Relaxed point defects in Li4HgGe2O7 (Cc)

Each is one defect in a periodic cell, named by the atoms that it adds and removes. Nearby atoms may have rearranged, and its site needn't be the most stable one. Unless it was free, the lattice is the bulk crystal's, which may come from another functional.

One interstitial H atom (Ge12HHg6Li24O42, charge -1), loosely relaxed in r2SCAN:
85
Lattice="-0.5509 5.6372 8.2178 6.368 -2.8186 8.0972 6.919 8.4559 -0.1206" pbc="T T T"
Hg 5.579 6.775 1.358
O 1.41 0.745 1.471
Ge 4.717 3.755 2.212
O 7.757 6.602 2.753
O 3.28 4.656 2.935
Li 0.797 1.788 2.975
O 6.036 3.74 3.394
O 6.017 9.35 3.389
Li 3.559 1.085 3.474
Li 3.48 6.554 3.636
Li 6.666 7.595 4.036
O 2.054 1.784 4.44
Li 9.146 6.476 4.459
Li 2.389 3.676 4.708
O 4.995 1.235 4.813
O 4.937 6.868 4.858
Hg 5.536 10.453 5.243
Hg 5.58 4.802 5.309
O 8.01 7.722 5.449
O 1.149 4.878 5.563
Ge 8.491 3.709 5.778
Ge 8.48 9.371 5.758
O 10.643 6.36 5.884
O 3.825 3.574 6.088
O 3.786 9.231 6.11
Ge 4.426 1.937 6.348
Ge 4.394 7.604 6.387
O 7.275 10.29 6.699
O 7.299 4.631 6.757
O 9.96 3.765 6.894
Li 7.415 6.686 6.939
O 3.039 0.943 7.008
Li 7.434 0.975 7.008
Li 0.532 3.81 7.088
O 3.019 6.6 7.068
Li 10.141 7.378 7.423
O 5.738 1.854 7.521
O 5.747 7.564 7.514
Li 3.274 4.605 7.621
Li 6.376 -2.057 8.192
Li 6.336 3.604 8.163
Li 6.379 9.37 8.184
O 8.633 6.727 8.362
O 8.707 1.019 8.451
O 1.781 3.889 8.551
Li 8.789 4.784 8.588
O 11.581 7.14 8.733
Li 9.006 10.456 8.678
Li 2.119 7.569 8.838
O 4.752 4.461 8.912
O 4.748 10.17 8.96
Hg 5.158 0.723 9.459
Hg 5.375 6.522 9.486
O 7.776 9.242 9.541
O 7.66 3.498 9.554
Ge 8.328 7.617 9.84
Ge 8.172 1.863 9.886
Ge 1.318 4.724 10.024
O 3.529 2.123 10.148
O 3.59 7.74 10.159
Ge 11.115 6.284 10.255
Ge 4.18 3.732 10.433
O 9.675 5.103 10.409
O 6.959 0.956 10.828
O 7.169 6.64 10.842
H 8.907 5.513 10.86
O 9.846 7.617 10.868
Li 7.165 10.296 11.038
Li 7.114 4.554 11.102
O 2.86 4.787 11.086
Li 9.894 9.523 11.545
O 5.488 3.741 11.619
Li 6.096 1.962 12.294
Li 6.141 7.618 12.292
O 8.373 10.169 12.526
O 8.346 4.604 12.613
O 11.3 9.694 12.847
Li 8.708 6.519 12.898
Hg 4.919 4.768 13.572
O 7.454 7.691 13.722
Ge 7.899 3.716 14.049
Ge 10.789 10.396 14.403
O 6.681 4.628 14.978
O 12.17 10.349 15.458
Li 9.664 7.451 15.753

One interstitial H atom (Ge24HHg12Li48O84, charge +1), loosely relaxed in r2SCAN:
169
Lattice="-6.368 8.4559 -8.0972 -6.368 -8.4559 -8.0972 -13.8379 0 0.2412" pbc="T T T"
Hg -20.748 0.823 -14.752
O -25.184 0.74 -14.452
Ge -24.746 -0.921 -14.146
O -15.61 -0.752 -14.078
O -22.503 2.056 -13.997
Ge -14.984 0.872 -13.81
Ge -21.899 -1.955 -13.71
O -12.124 -1.83 -13.439
O -19.021 1.008 -13.29
Li -11.934 1.818 -13.186
Li -18.864 -1.007 -13.088
O -16.354 1.874 -13.127
O -23.272 -0.965 -13.017
O -13.634 0.925 -12.672
O -20.549 -1.9 -12.574
Li -16.165 -1.769 -12.556
Li -23.092 1.03 -12.499
Li -13.017 -0.843 -11.979
Li -19.933 -3.671 -11.868
Li -19.984 1.993 -11.925
O -10.715 -3.853 -11.728
O -10.684 1.794 -11.702
O -17.662 -1.044 -11.589
O -17.671 4.529 -11.603
Li -10.385 -1.954 -11.478
Li -10.412 3.722 -11.503
Li -17.294 -4.785 -11.366
Li -17.373 0.857 -11.383
O -14.727 -1.569 -11.249
O -21.64 1.208 -11.206
O -14.717 4.036 -11.248
O -21.625 -4.401 -11.122
Hg -14.128 -3.641 -10.754
Hg -14.149 1.959 -10.733
Hg -21.041 4.866 -10.682
Hg -21.062 -0.866 -10.644
O -11.62 -0.743 -10.6
O -11.639 4.907 -10.604
O -18.544 -3.609 -10.49
Ge -11.182 -4.725 -10.286
Ge -11.189 0.911 -10.278
O -18.773 2.112 -10.306
Ge -18.099 -1.96 -10.165
O -8.957 -2.067 -10.097
O -8.958 3.622 -10.148
Ge -18.135 3.764 -10.112
O -15.861 -4.887 -9.996
O -15.942 0.765 -9.985
Ge -8.41 1.974 -9.979
Ge -8.342 -3.697 -9.828
Ge -15.245 -6.514 -9.728
Ge -15.286 -0.859 -9.717
Ge -15.263 4.747 -9.714
H -19.974 2.124 -9.39
O -12.397 -3.813 -9.34
O -12.393 1.822 -9.328
O -19.296 -6.651 -9.205
O -19.331 -1.07 -9.218
O -9.676 0.97 -9.157
O -19.346 4.694 -9.198
O -9.716 -4.687 -9.144
Li -12.228 -1.817 -9.095
Li -12.218 3.824 -9.098
O -9.716 6.602 -9.145
Li -19.136 -4.659 -8.967
O -16.638 -1.88 -9.022
O -16.647 3.744 -9.027
Li -19.14 6.673 -8.965
Li -18.898 0.718 -8.918
O -6.996 -3.761 -8.686
O -20.75 1.977 -8.684
O -6.996 7.538 -8.686
Li -9.512 -6.679 -8.557
O -13.902 -6.569 -8.584
Li -9.515 -1.057 -8.579
O -13.928 -0.902 -8.588
Li -9.51 4.603 -8.584
O -13.921 4.694 -8.574
Li -16.42 -3.891 -8.456
Li -16.426 7.396 -8.459
Li -16.381 1.774 -8.414
Li -6.362 -7.617 -7.984
Li -6.363 -2.019 -7.991
Li -6.365 3.773 -7.954
Li -13.287 -4.807 -7.889
Li -13.282 0.84 -7.867
Li -13.288 6.462 -7.878
O -11 -7.43 -7.611
O -10.998 -1.786 -7.617
O -10.986 3.851 -7.621
O -17.911 -4.612 -7.489
O -17.856 0.99 -7.458
O -17.914 6.666 -7.492
Li -10.666 -3.694 -7.379
Li -10.667 1.953 -7.378
Li -10.665 7.584 -7.365
Li -17.579 -6.522 -7.262
O -8.058 -1.232 -7.279
O -8.058 4.42 -7.276
O -8.065 -6.879 -7.249
Li -17.514 -0.929 -7.191
Li -17.564 4.774 -7.238
O -14.975 -4.053 -7.149
O -14.963 1.583 -7.124
O -14.98 7.21 -7.147
Hg -7.469 -4.815 -6.751
Hg -14.374 -1.988 -6.657
Hg -7.497 0.79 -6.668
Hg -7.494 6.503 -6.749
Hg -14.392 3.658 -6.617
O -11.907 -4.897 -6.502
O -11.892 0.747 -6.494
O -11.901 6.376 -6.495
O -18.816 -2.082 -6.366
O -18.812 3.551 -6.399
Ge -11.455 -6.548 -6.174
Ge -11.452 -0.912 -6.174
Ge -11.452 4.721 -6.179
Ge -18.346 1.906 -6.051
Ge -18.371 -3.739 -6.049
O -9.226 -3.578 -6.008
O -9.199 2.068 -6.04
O -16.108 -0.768 -5.851
O -16.149 4.873 -5.874
Ge -8.611 -1.955 -5.736
Ge -8.599 3.706 -5.742
Ge -15.536 -4.769 -5.623
Ge -15.513 0.868 -5.592
O -5.742 1.006 -5.361
O -5.743 -4.64 -5.327
O -12.655 -1.823 -5.212
O -12.656 3.81 -5.22
Li -5.559 -1.011 -5.098
O -9.973 -0.947 -5.05
Li -5.56 4.633 -5.109
Li -12.505 -3.829 -5.004
Li -12.484 1.818 -4.984
O -9.976 4.677 -5.046
O -16.897 -3.768 -4.92
O -16.892 1.866 -4.909
O -7.266 -1.883 -4.598
O -7.259 3.749 -4.598
O -14.196 -4.711 -4.469
Li -9.781 -4.598 -4.473
O -14.169 0.941 -4.454
Li -9.779 1.058 -4.476
Li -16.702 -1.759 -4.331
Li -16.69 3.87 -4.332
Li -6.655 -3.651 -3.884
Li -6.638 1.992 -3.882
Li -13.558 -0.817 -3.767
O -4.351 -1.016 -3.62
O -11.259 1.778 -3.514
Li -4.003 0.882 -3.361
Li -10.959 -1.971 -3.274
O -8.329 1.231 -3.169
O -15.262 -1.536 -3.025
Hg -7.777 -0.849 -2.642
Hg -14.661 1.989 -2.512
O -5.263 2.076 -2.512
O -12.176 -0.749 -2.39
Ge -4.821 -1.894 -2.183
Ge -11.718 0.904 -2.072
O -2.586 0.78 -1.989
O -9.528 -2.09 -1.9
Ge -1.977 -0.848 -1.724
O -6.04 -0.995 -1.233
Li -5.845 0.999 -1.004
O -10.244 0.938 -0.944
